Relaxed point defects in CaMgSiO4 (Pnma)

Each is one defect in a periodic cell, named by the atoms that it adds and removes. Nearby atoms may have rearranged, and its site needn't be the most stable one. Unless it was free, the lattice is the bulk crystal's, which may come from another functional.

In in place of one Ca atom (Ca15InMg16O64Si16, charge +1), loosely relaxed in r2SCAN:
112
Lattice="0 -6.3659 -9.6292 0 6.3659 -9.6292 11.0906 -6.3659 0" pbc="T T T"
O 1.676 -0.169 -17.891
Si 0.93 -1.533 -17.256
Mg 5.547 -3.185 -16.86
Si 10.24 -4.775 -16.44
O 9.529 -6.077 -15.749
O 6.139 -4.775 -15.651
O 9.529 -3.473 -15.75
O 0.671 1.59 -15.708
O 0.874 -1.554 -15.645
O 6.372 -1.575 -15.641
O 3.93 -3.472 -15.548
Si 4.672 -4.775 -14.878
Ca 3.059 -1.62 -14.539
Mg 0.022 -0.002 -14.423
Ca 8.048 -4.775 -14.338
Si 6.431 -1.591 -14.02
O 7.167 -6.652 -13.356
O 7.166 -2.9 -13.356
O 7.162 -0.279 -13.356
O 4.715 -4.775 -13.257
O 4.963 -1.584 -13.252
O 10.517 -7.957 -13.23
O 10.29 -4.776 -13.223
O 1.619 -2.903 -13.146
O 1.633 -0.293 -13.118
Si 0.893 -1.601 -12.458
Ca 2.47 -4.776 -12.186
Ca 2.48 1.59 -12.135
Mg 5.538 -6.364 -12.037
Mg 5.538 -3.188 -12.035
Mg 5.547 -0.005 -12.04
Ca 8.607 -7.958 -11.932
Ca 8.606 -1.594 -11.932
Si 10.232 -4.775 -11.598
O 9.465 -9.835 -10.943
O 9.492 -6.085 -10.937
O 0.575 -4.776 -10.862
O 9.492 -3.465 -10.937
O 6.388 -7.946 -10.825
O 3.881 -6.088 -10.759
O 6.076 -4.778 -10.766
O 3.881 -3.467 -10.754
O 0.859 -1.617 -10.836
O 6.388 -1.608 -10.824
O 0.601 1.591 -10.811
O 6.127 1.59 -10.848
O 0.86 4.796 -10.836
O 3.928 0.283 -10.735
O 3.928 2.898 -10.736
Si 4.576 -4.778 -10.071
Si 4.664 1.59 -10.068
Ca 3.078 -7.962 -9.762
Ca 3.079 -1.59 -9.762
Mg 0.004 -6.348 -9.654
Mg 0.004 -3.202 -9.655
Mg 0.024 -0.021 -9.616
Mg 0.025 3.202 -9.616
Ca 8.042 -4.774 -9.532
Ca 8.022 1.59 -9.528
Si 6.434 -7.949 -9.206
Si 6.434 -1.604 -9.205
O 7.176 -9.251 -8.537
O 7.148 -6.632 -8.526
O 7.149 -2.919 -8.523
O 7.176 -0.3 -8.538
O 10.267 -11.142 -8.424
O 4.963 -7.955 -8.44
O 10.565 -8.016 -8.411
O 4.485 -4.784 -8.429
O 10.283 -4.776 -8.417
O 4.963 -1.597 -8.438
O 10.566 -1.535 -8.41
O 4.709 1.591 -8.45
O 1.674 -3.016 -8.263
O 1.669 -0.36 -8.303
O 1.67 3.539 -8.304
Si 0.927 -1.654 -7.627
In 2.463 -4.774 -7.301
Ca 2.49 1.59 -7.344
Mg 5.523 -6.387 -7.234
Mg 5.527 -3.158 -7.225
Mg 5.547 0.003 -7.233
Ca 8.619 -7.967 -7.119
Ca 8.621 -1.583 -7.12
Si 10.218 -4.776 -6.799
O 9.476 -6.085 -6.14
O 9.477 -3.465 -6.141
O 3.79 -6.048 -5.985
O 6.04 -4.776 -6.043
O 3.792 -3.502 -5.985
O 0.871 -1.633 -6.016
O 6.375 -1.611 -6.012
O 0.59 1.59 -6.022
O 3.931 0.287 -5.919
Si 4.584 -4.775 -5.269
Ca 3.057 -1.566 -4.91
Mg 11.083 -6.368 -4.812
Mg 0.023 -3.182 -4.795
Mg 11.084 -3.184 -4.812
Ca 8.012 -4.776 -4.735
Si 6.432 -1.596 -4.391
O 4.65 -4.775 -3.663
O 7.164 -2.906 -3.726
O 10.516 -7.962 -3.601
O 10.226 -4.776 -3.613
O 4.963 -1.602 -3.624
O 1.633 -2.894 -3.488
O 1.617 -0.284 -3.516
Si 0.891 -1.586 -2.829
Mg 5.547 -3.181 -2.412
Si 10.191 -4.776 -1.995
O 9.465 -6.082 -1.314

In in place of one Ca atom (Ca15InMg16O64Si16, charge -1), loosely relaxed in r2SCAN:
112
Lattice="0 -6.3659 -9.6292 0 6.3659 -9.6292 11.0906 -6.3659 0" pbc="T T T"
O 1.515 -0.399 -18.014
Si 0.81 -1.67 -17.3
Mg 5.537 -3.181 -16.848
Si 10.192 -4.77 -16.435
O 9.457 -6.077 -15.762
O 9.454 -3.465 -15.763
O 0.808 -1.634 -15.68
O 0.561 1.596 -15.663
O 6.102 -4.771 -15.635
O 3.905 -3.46 -15.551
O 6.407 -1.606 -15.635
Si 4.629 -4.771 -14.877
Ca 3.059 -1.565 -14.582
Mg 0 0.003 -14.473
Ca 8.019 -4.77 -14.344
Si 6.43 -1.586 -14.018
O 7.174 -6.649 -13.355
O 7.174 -2.891 -13.355
O 10.505 -7.955 -13.253
O 4.657 -4.769 -13.263
O 7.165 -0.283 -13.342
O 10.217 -4.771 -13.248
O 4.965 -1.6 -13.244
O 1.614 -0.282 -13.16
O 1.625 -2.899 -13.123
Si 0.88 -1.585 -12.479
Ca 2.478 1.596 -12.167
Mg 5.557 -6.363 -12.055
Ca 2.505 -4.771 -12.075
Mg 5.557 -3.176 -12.056
Mg 5.536 0.004 -12.033
Ca 8.598 -7.949 -11.932
Ca 8.599 -1.593 -11.932
Si 10.162 -4.77 -11.631
O 9.455 -9.828 -10.952
O 9.432 -6.073 -10.958
O 6.19 -4.77 -10.967
O 9.432 -3.468 -10.957
O 0.819 -1.564 -10.865
O 0.545 1.595 -10.872
O 0.82 4.753 -10.866
O 6.402 -7.989 -10.82
O 0.562 -4.771 -10.832
O 6.403 -1.555 -10.818
O 6.104 1.594 -10.813
O 3.999 -6.076 -10.687
O 4 -3.466 -10.687
O 3.9 0.286 -10.721
O 3.899 2.906 -10.722
Si 4.785 -4.771 -10.056
Si 4.633 1.597 -10.053
Ca 3.052 -7.932 -9.709
Mg 11.043 -6.338 -9.656
Mg 11.044 -3.202 -9.657
Ca 3.05 -1.61 -9.707
Mg 11.06 -9.523 -9.629
Mg 11.057 -0.02 -9.63
Ca 7.961 -4.77 -9.5
Ca 8.02 1.595 -9.531
Si 6.451 -7.986 -9.2
Si 6.452 -1.555 -9.198
O 7.152 -9.307 -8.518
O 7.243 -6.716 -8.545
O 5.212 -4.769 -8.509
O 7.244 -2.824 -8.543
O 7.153 -0.234 -8.518
O 10.208 -11.137 -8.424
O 4.985 -7.955 -8.428
O 10.433 -7.885 -8.435
O 10.188 -4.77 -8.414
O 1.517 -2.778 -8.383
O 10.429 -1.659 -8.435
O 4.985 -1.584 -8.427
O 4.669 1.596 -8.434
O 1.555 -0.204 -8.338
O 1.557 3.396 -8.34
Si 0.813 -1.506 -7.67
In 2.494 -4.773 -7.595
Ca 2.468 1.597 -7.328
Mg 5.604 -6.344 -7.221
Mg 5.604 -3.196 -7.222
Mg 5.539 0.006 -7.218
Ca 8.59 -7.957 -7.091
Ca 8.59 -1.582 -7.09
Si 10.173 -4.771 -6.795
O 9.451 -6.076 -6.108
O 9.452 -3.464 -6.108
O 6.212 -4.772 -5.978
O 6.408 -1.57 -6.005
O 0.807 -1.543 -6.05
O 0.557 1.596 -6.031
O 3.904 0.285 -5.922
O 4.065 -6.12 -5.835
O 4.068 -3.419 -5.837
Si 4.733 -4.77 -5.216
Ca 3.06 -1.611 -4.952
Mg 11.087 -6.353 -4.817
Mg 0 -3.178 -4.845
Mg 11.089 -3.187 -4.816
Ca 8.049 -4.771 -4.668
Si 6.43 -1.589 -4.389
O 7.163 -2.893 -3.713
O 10.506 -7.953 -3.625
O 4.735 -4.771 -3.586
O 10.251 -4.771 -3.595
O 4.964 -1.574 -3.614
O 1.615 -2.895 -3.533
O 1.625 -0.278 -3.495
Si 0.881 -1.593 -2.851
Mg 5.535 -3.181 -2.404
Si 10.197 -4.771 -1.978
O 9.453 -6.08 -1.322

In in place of one Ca atom (Ca15InMg16O64Si16, atomic moments summing to 0.8 μB), relaxed in r2SCAN:
112
Lattice="0 -6.3659 -9.6292 0 6.3659 -9.6292 11.0906 -6.3659 0" pbc="T T T"
O 1.589 -0.302 -17.955
Si 0.863 -1.614 -17.278
Mg 5.542 -3.18 -16.858
Si 10.205 -4.77 -16.435
O 9.483 -6.076 -15.755
O 9.484 -3.465 -15.755
O 0.836 -1.6 -15.662
O 0.604 1.595 -15.675
O 6.121 -4.771 -15.647
O 3.92 -3.462 -15.552
O 6.39 -1.581 -15.642
Si 4.651 -4.771 -14.881
Ca 3.056 -1.591 -14.561
Mg 0.003 -0.003 -14.447
Ca 8.028 -4.77 -14.339
Si 6.432 -1.583 -14.023
O 7.17 -6.651 -13.36
O 7.17 -2.89 -13.359
O 4.688 -4.77 -13.263
O 4.964 -1.587 -13.254
O 7.164 -0.278 -13.349
O 10.51 -7.957 -13.24
O 10.251 -4.77 -13.241
O 1.623 -2.899 -13.133
O 1.621 -0.284 -13.141
Si 0.887 -1.59 -12.469
Ca 2.479 1.595 -12.152
Ca 2.489 -4.771 -12.123
Mg 5.551 -3.179 -12.05
Mg 5.551 -6.363 -12.05
Mg 5.539 0.004 -12.04
Ca 8.602 -7.953 -11.932
Ca 8.602 -1.588 -11.932
Si 10.2 -4.77 -11.62
O 9.464 -6.076 -10.953
O 9.464 -3.464 -10.953
O 9.46 -9.829 -10.945
O 6.151 -4.771 -10.88
O 0.841 -1.588 -10.85
O 6.395 -7.966 -10.826
O 0.568 -4.77 -10.843
O 6.395 -1.577 -10.826
O 0.574 1.595 -10.846
O 6.114 1.595 -10.835
O 0.842 4.777 -10.85
O 3.949 -6.076 -10.719
O 3.949 -3.464 -10.719
O 3.913 0.287 -10.731
O 3.913 2.904 -10.731
Si 4.702 -4.77 -10.067
Si 4.647 1.595 -10.064
Ca 3.063 -7.944 -9.734
Ca 3.063 -1.597 -9.734
Mg 11.08 -9.541 -9.637
Mg 11.081 -6.357 -9.641
Mg 11.081 -3.184 -9.64
Mg 11.081 -0.001 -9.637
Ca 8.018 -4.771 -9.525
Ca 8.019 1.595 -9.531
Si 6.441 -7.964 -9.207
Si 6.442 -1.579 -9.207
O 7.166 -9.274 -8.531
O 7.194 -6.667 -8.542
O 4.878 -4.77 -8.46
O 7.195 -2.875 -8.542
O 7.166 -0.268 -8.532
O 10.235 -11.136 -8.421
O 4.974 -7.953 -8.436
O 10.492 -7.939 -8.427
O 10.235 -4.77 -8.417
O 4.974 -1.588 -8.436
O 10.493 -1.603 -8.426
O 4.691 1.596 -8.445
O 1.587 -2.873 -8.326
O 1.61 -0.269 -8.325
O 1.611 3.459 -8.325
Si 0.862 -1.561 -7.649
In 2.437 -4.769 -7.391
Ca 2.481 1.595 -7.337
Mg 5.56 -6.357 -7.236
Mg 5.559 -3.184 -7.236
Mg 5.543 0.005 -7.229
Ca 8.601 -7.957 -7.11
Ca 8.601 -1.584 -7.11
Si 10.194 -4.77 -6.798
O 9.462 -6.077 -6.125
O 9.462 -3.464 -6.126
O 6.122 -4.771 -6.003
O 0.835 -1.576 -6.032
O 6.39 -1.595 -6.013
O 0.572 1.595 -6.028
O 3.913 -6.077 -5.925
O 3.913 -3.463 -5.925
O 3.92 0.287 -5.922
Si 4.65 -4.77 -5.249
Ca 3.056 -1.584 -4.932
Mg 11.085 -6.354 -4.812
Mg 0.004 -3.172 -4.818
Mg 11.085 -3.187 -4.812
Ca 8.026 -4.771 -4.705
Si 6.432 -1.593 -4.394
O 7.164 -2.898 -3.72
O 10.51 -7.95 -3.61
O 4.684 -4.77 -3.63
O 10.236 -4.77 -3.603
O 4.964 -1.588 -3.624
O 1.621 -2.892 -3.512
O 1.623 -0.277 -3.503
Si 0.887 -1.586 -2.839
Mg 5.539 -3.18 -2.411
Si 10.194 -4.77 -1.984
O 9.46 -6.078 -1.315

In in place of one Ca atom (Ca15InMg16O64Si16, charge +1), relaxed in HSE06:
112
Lattice="0 -6.3659 -9.6292 0 6.3659 -9.6292 11.0906 -6.3659 0" pbc="T T T"
O 1.673 -0.176 -17.893
Si 0.928 -1.533 -17.258
Mg 5.548 -3.186 -16.862
Si 10.239 -4.775 -16.438
O 9.529 -6.074 -15.747
O 6.139 -4.775 -15.65
O 9.528 -3.476 -15.748
O 0.666 1.591 -15.709
O 0.873 -1.557 -15.649
O 6.378 -1.576 -15.634
O 3.932 -3.474 -15.548
Si 4.673 -4.775 -14.881
Ca 3.056 -1.623 -14.537
Mg 0.021 -0.009 -14.42
Ca 8.046 -4.775 -14.339
Si 6.435 -1.591 -14.017
O 7.171 -6.654 -13.358
O 7.171 -2.898 -13.357
O 7.166 -0.282 -13.355
O 4.714 -4.775 -13.263
O 4.968 -1.585 -13.254
O 10.518 -7.961 -13.224
O 10.29 -4.775 -13.217
O 1.617 -2.903 -13.145
O 1.633 -0.298 -13.114
Si 0.892 -1.604 -12.458
Ca 2.464 -4.776 -12.182
Ca 2.477 1.59 -12.136
Mg 5.541 -6.363 -12.037
Mg 5.541 -3.189 -12.035
Mg 5.549 -0.008 -12.04
Ca 8.611 -7.957 -11.933
Ca 8.611 -1.594 -11.933
Si 10.231 -4.775 -11.594
O 9.455 -9.837 -10.946
O 9.489 -6.082 -10.938
O 0.562 -4.775 -10.865
O 9.489 -3.468 -10.938
O 6.397 -7.945 -10.818
O 3.881 -6.087 -10.763
O 6.074 -4.777 -10.762
O 3.882 -3.467 -10.76
O 0.863 -1.62 -10.839
O 6.398 -1.609 -10.818
O 0.598 1.591 -10.813
O 6.123 1.59 -10.849
O 0.863 4.799 -10.839
O 3.928 0.285 -10.736
O 3.929 2.895 -10.737
Si 4.574 -4.778 -10.076
Si 4.662 1.59 -10.072
Ca 3.086 -7.965 -9.764
Ca 3.086 -1.587 -9.763
Mg 11.084 -9.569 -9.657
Mg 0.024 -0.021 -9.617
Mg 0.025 3.203 -9.617
Ca 8.038 -4.776 -9.534
Ca 8.018 1.59 -9.533
Si 6.442 -7.948 -9.203
Si 6.443 -1.605 -9.202
O 7.182 -9.25 -8.536
O 7.156 -6.634 -8.526
O 7.158 -2.917 -8.524
O 7.183 -0.302 -8.537
O 4.707 1.59 -8.456
O 10.255 -11.141 -8.42
O 4.972 -7.956 -8.443
O 10.566 -8.017 -8.41
O 4.485 -4.781 -8.439
O 10.278 -4.776 -8.411
O 4.973 -1.597 -8.442
O 10.567 -1.534 -8.41
O 1.673 -3.01 -8.263
O 1.672 -0.364 -8.304
O 1.673 3.545 -8.304
Si 0.927 -1.652 -7.628
In 2.473 -4.776 -7.306
Ca 2.489 1.59 -7.339
Mg 5.527 -6.391 -7.233
Mg 5.532 -3.157 -7.227
Mg 5.548 0.003 -7.234
Ca 8.625 -7.968 -7.119
Ca 8.627 -1.582 -7.12
Si 10.213 -4.775 -6.795
O 9.471 -6.083 -6.141
O 9.471 -3.468 -6.141
O 3.792 -6.05 -5.981
O 6.035 -4.777 -6.042
O 3.794 -3.502 -5.983
O 0.871 -1.629 -6.02
O 6.381 -1.611 -6.005
O 0.584 1.591 -6.025
O 3.932 0.289 -5.918
Si 4.58 -4.777 -5.273
Ca 3.056 -1.563 -4.908
Mg 11.08 -6.364 -4.809
Mg 0.021 -3.176 -4.792
Mg 11.08 -3.187 -4.81
Ca 8.005 -4.776 -4.735
Si 6.436 -1.595 -4.388
O 4.641 -4.775 -3.67
O 7.166 -2.903 -3.725
O 10.518 -7.957 -3.595
O 10.214 -4.775 -3.61
O 4.969 -1.601 -3.626
O 1.633 -2.888 -3.486
O 1.617 -0.283 -3.516
Si 0.893 -1.582 -2.829
Mg 5.548 -3.178 -2.411
Si 10.18 -4.775 -1.994
O 9.455 -6.079 -1.317
Mg 11.084 -6.348 -0.027

In in place of one Ca atom (Ca15InMg16O64Si16, atomic moments summing to 0.8 μB), loosely relaxed in HSE06:
112
Lattice="0 -6.3659 -9.6292 0 6.3659 -9.6292 11.0906 -6.3659 0" pbc="T T T"
O 1.592 -0.304 -17.957
Si 0.867 -1.613 -17.28
Mg 5.542 -3.18 -16.858
Si 10.198 -4.77 -16.433
O 9.483 -6.074 -15.754
O 9.483 -3.466 -15.754
O 0.838 -1.601 -15.666
O 0.596 1.596 -15.678
O 6.118 -4.771 -15.645
O 3.916 -3.466 -15.554
O 6.393 -1.582 -15.635
Si 4.648 -4.771 -14.885
Ca 3.059 -1.597 -14.557
Mg 0.002 -0.007 -14.444
Ca 8.024 -4.77 -14.337
Si 6.434 -1.581 -14.019
O 7.172 -6.654 -13.362
O 7.172 -2.888 -13.361
O 4.685 -4.77 -13.27
O 4.967 -1.587 -13.257
O 7.166 -0.278 -13.349
O 10.515 -7.96 -13.233
O 10.25 -4.77 -13.236
O 1.625 -2.901 -13.132
O 1.621 -0.288 -13.139
Si 0.891 -1.594 -12.47
Ca 2.478 1.596 -12.153
Mg 5.551 -6.364 -12.052
Ca 2.492 -4.771 -12.123
Mg 5.55 -3.178 -12.052
Mg 5.538 0.003 -12.041
Ca 8.602 -7.955 -11.933
Ca 8.602 -1.587 -11.933
Si 10.195 -4.77 -11.618
O 9.463 -6.076 -10.956
O 9.463 -3.465 -10.955
O 9.458 -9.83 -10.944
O 6.148 -4.771 -10.883
O 0.849 -1.588 -10.854
O 0.57 1.596 -10.851
O 0.848 4.778 -10.854
O 6.4 -7.966 -10.82
O 0.567 -4.77 -10.845
O 6.399 -1.577 -10.82
O 6.108 1.595 -10.833
O 3.949 -6.075 -10.72
O 3.949 -3.466 -10.72
O 3.909 0.289 -10.731
O 3.91 2.902 -10.732
Si 4.702 -4.771 -10.071
Si 4.643 1.595 -10.067
Ca 3.072 -7.946 -9.738
Ca 3.071 -1.596 -9.737
Mg 11.078 -9.539 -9.638
Mg 11.081 -6.356 -9.642
Mg 11.08 -3.185 -9.642
Ca 8.017 -4.77 -9.526
Ca 8.015 1.595 -9.535
Si 6.445 -7.964 -9.203
Si 6.445 -1.578 -9.203
O 7.168 -9.273 -8.53
O 7.197 -6.668 -8.543
O 4.885 -4.771 -8.47
O 7.197 -2.873 -8.544
O 7.168 -0.269 -8.531
O 4.685 1.596 -8.451
O 10.232 -11.136 -8.416
O 4.978 -7.955 -8.44
O 10.497 -7.937 -8.423
O 10.233 -4.77 -8.411
O 4.978 -1.587 -8.44
O 10.498 -1.603 -8.424
O 1.591 -2.873 -8.326
O 1.612 -0.274 -8.326
O 1.613 3.464 -8.327
Si 0.866 -1.563 -7.651
In 2.437 -4.772 -7.373
Ca 2.477 1.596 -7.336
Mg 5.558 -6.354 -7.238
Mg 5.559 -3.188 -7.238
Mg 5.542 0.004 -7.229
Ca 8.599 -7.951 -7.111
Ca 8.6 -1.59 -7.111
Si 10.192 -4.77 -6.794
O 9.461 -6.075 -6.126
O 9.461 -3.465 -6.125
O 6.113 -4.771 -5.997
O 0.837 -1.575 -6.037
O 6.394 -1.595 -6.007
O 0.57 1.596 -6.03
O 3.91 -6.085 -5.919
O 3.911 -3.457 -5.92
O 3.916 0.29 -5.924
Si 4.639 -4.771 -5.255
Ca 3.06 -1.58 -4.927
Mg 11.085 -6.353 -4.811
Mg 0.001 -3.167 -4.815
Mg 11.085 -3.188 -4.811
Ca 8.022 -4.77 -4.708
Si 6.434 -1.595 -4.391
O 7.166 -2.897 -3.719
O 10.515 -7.947 -3.604
O 4.676 -4.77 -3.638
O 10.233 -4.77 -3.594
O 4.967 -1.589 -3.628
O 1.621 -2.887 -3.511
O 1.625 -0.275 -3.502
Si 0.891 -1.581 -2.841
Mg 5.538 -3.179 -2.412
Si 10.193 -4.77 -1.978
O 9.457 -6.076 -1.316
Mg 11.078 -6.367 -0.01

In in place of one Ca atom (Ca15InMg16O64Si16, charge -1), loosely relaxed in HSE06:
112
Lattice="0 -6.3659 -9.6292 0 6.3659 -9.6292 11.0906 -6.3659 0" pbc="T T T"
O 1.519 -0.408 -18.017
Si 0.815 -1.676 -17.302
Mg 5.535 -3.18 -16.849
Si 10.188 -4.771 -16.431
O 9.452 -6.076 -15.763
O 9.453 -3.466 -15.763
O 0.814 -1.637 -15.684
O 0.557 1.597 -15.668
O 6.095 -4.771 -15.632
O 3.899 -3.461 -15.554
O 6.413 -1.608 -15.63
Si 4.621 -4.77 -14.882
Ca 3.067 -1.563 -14.574
Mg 0 0.002 -14.475
Ca 8.016 -4.77 -14.342
Si 6.432 -1.585 -14.016
O 7.172 -6.653 -13.355
O 7.172 -2.889 -13.353
O 4.65 -4.771 -13.27
O 7.167 -0.287 -13.341
O 10.512 -7.956 -13.249
O 10.214 -4.77 -13.244
O 4.97 -1.603 -13.243
O 1.617 -0.282 -13.162
O 1.628 -2.897 -13.122
Si 0.887 -1.583 -12.483
Ca 2.477 1.593 -12.165
Mg 5.553 -6.363 -12.056
Ca 2.502 -4.77 -12.081
Mg 5.552 -3.179 -12.054
Mg 5.534 0.008 -12.034
Ca 8.601 -7.947 -11.932
Ca 8.6 -1.594 -11.933
Si 10.163 -4.771 -11.63
O 9.434 -6.071 -10.959
O 6.182 -4.772 -10.959
O 9.434 -3.47 -10.96
O 9.452 -9.832 -10.95
O 0.826 -1.565 -10.871
O 0.544 1.595 -10.876
O 0.826 4.754 -10.871
O 6.405 -7.989 -10.813
O 0.562 -4.77 -10.831
O 6.405 -1.554 -10.815
O 6.1 1.596 -10.809
O 3.993 -6.074 -10.687
O 3.992 -3.467 -10.686
O 3.895 0.287 -10.724
O 3.896 2.904 -10.724
Si 4.775 -4.77 -10.059
Si 4.627 1.595 -10.06
Ca 3.057 -7.94 -9.713
Mg 11.048 -6.336 -9.656
Mg 11.048 -3.206 -9.656
Ca 3.059 -1.601 -9.715
Mg 11.056 -9.519 -9.629
Mg 11.057 -0.022 -9.629
Ca 7.967 -4.77 -9.496
Ca 8.014 1.596 -9.526
Si 6.45 -7.989 -9.196
Si 6.45 -1.553 -9.197
O 7.152 -9.305 -8.518
O 7.241 -6.72 -8.547
O 5.216 -4.771 -8.517
O 7.24 -2.822 -8.547
O 7.153 -0.237 -8.518
O 10.206 -11.136 -8.418
O 4.984 -7.955 -8.431
O 10.433 -7.88 -8.433
O 10.189 -4.771 -8.406
O 1.52 -2.765 -8.388
O 10.437 -1.662 -8.432
O 4.985 -1.586 -8.431
O 4.663 1.597 -8.443
O 1.564 -0.208 -8.34
O 1.564 3.396 -8.341
Si 0.811 -1.499 -7.673
In 2.509 -4.771 -7.585
Ca 2.465 1.594 -7.33
Mg 5.6 -6.344 -7.22
Mg 5.599 -3.199 -7.22
Mg 5.535 0.006 -7.22
Ca 8.59 -7.953 -7.092
Ca 8.59 -1.59 -7.092
Si 10.174 -4.77 -6.791
O 9.453 -6.073 -6.107
O 9.453 -3.467 -6.107
O 0.811 -1.539 -6.055
O 6.202 -4.772 -5.974
O 6.413 -1.568 -6.002
O 0.556 1.595 -6.032
O 3.9 0.286 -5.923
O 4.064 -6.129 -5.829
O 4.067 -3.411 -5.83
Si 4.721 -4.77 -5.223
Ca 3.065 -1.612 -4.946
Mg 0.001 -3.176 -4.846
Mg 0 0.013 -4.814
Mg 0 3.178 -4.816
Ca 8.043 -4.769 -4.673
Si 6.431 -1.592 -4.388
O 7.167 -2.888 -3.711
O 10.511 -7.952 -3.619
O 4.729 -4.769 -3.594
O 10.247 -4.771 -3.589
O 4.969 -1.573 -3.615
O 1.618 -2.895 -3.532
O 1.63 -0.278 -3.492
Si 0.887 -1.593 -2.854
Mg 5.535 -3.182 -2.405
Si 10.199 -4.769 -1.974
O 9.453 -6.075 -1.321
